Relaxed crystal structures

LaIrSi2P (I4mm), relaxed in r2SCAN+rVV10:
{"group": "I4mm", "cell": {"a": 4.28, "c": 9.7}, "sites": [["La", "2a", 0, 0, 0], ["Ir", "2a", 0, 0, 0.6598], ["P", "2a", 0, 0, 0.4143], ["Si", "4b", 0, 0.5, 0.2632]]}

LaLuTe4 (P4mm), relaxed in r2SCAN+rVV10:
{"group": "P4mm", "cell": {"a": 4.463, "c": 8.987}, "sites": [["La", "1a", 0, 0, 0.283], ["Lu", "1b", 0.5, 0.5, 0.7393], ["Te", "1b", 0.5, 0.5, 0.3922], ["Te", "1a", 0, 0, 0.6489], ["Te", "2c", 0.5, 0, 0.0019]]}

LaIr2Al2B (P4/mmm), relaxed in r2SCAN+rVV10:
{"group": "P4/mmm", "cell": {"a": 4.151, "c": 5.826}, "sites": [["La", "1a", 0, 0, 0], ["Ir", "2e", 0, 0.5, 0.5], ["Al", "2h", 0.5, 0.5, 0.2302], ["B", "1b", 0, 0, 0.5]]}

LaBiTe2 (P4/mmm), relaxed in r2SCAN+rVV10:
{"group": "P4/mmm", "cell": {"a": 4.586, "c": 6.563}, "sites": [["La", "1a", 0, 0, 0], ["Bi", "1d", 0.5, 0.5, 0.5], ["Te", "1c", 0.5, 0.5, 0], ["Te", "1b", 0, 0, 0.5]]}

LaBiTe2 (R-3m), relaxed in r2SCAN+rVV10:
{"group": "R-3m", "cell": {"a": 4.577, "c": 24.868}, "sites": [["La", "3a", 0, 0, 0], ["Bi", "3b", 0, 0, 0.5], ["Te", "6c", 0, 0, 0.2591]]}

LaPtSi3 (I4mm), relaxed in r2SCAN+rVV10:
{"group": "I4mm", "cell": {"a": 4.349, "c": 9.644}, "sites": [["La", "2a", 0, 0, 0], ["Pt", "2a", 0, 0, 0.6505], ["Si", "2a", 0, 0, 0.3988], ["Si", "4b", 0, 0.5, 0.2619]]}

LaPdSn3 (I4mm), relaxed in r2SCAN+rVV10:
{"group": "I4mm", "cell": {"a": 4.861, "c": 10.727}, "sites": [["La", "2a", 0, 0, 0], ["Pd", "2a", 0, 0, 0.6662], ["Sn", "2a", 0, 0, 0.4267], ["Sn", "4b", 0, 0.5, 0.2614]]}

LaPdSi3 (Cmmm), relaxed in r2SCAN+rVV10:
{"group": "Cmmm", "cell": {"a": 4.147, "b": 22.013, "c": 4.213}, "sites": [["La", "4j", 0, 0.3314, 0.5], ["Pd", "4i", 0, 0.1082, 0], ["Si", "4i", 0, 0.2205, 0], ["Si", "4i", 0, 0.4471, 0], ["Si", "4j", 0, 0.053, 0.5]]}

LaPtAlSi (Cmcm), relaxed in r2SCAN+rVV10:
{"group": "Cmcm", "cell": {"a": 4.356, "b": 17.686, "c": 4.206}, "sites": [["La", "4c", 0, 0.1009, 0.25], ["Pt", "4c", 0, 0.3284, 0.25], ["Si", "4c", 0, 0.4636, 0.25], ["Al", "4c", 0, 0.7507, 0.25]]}
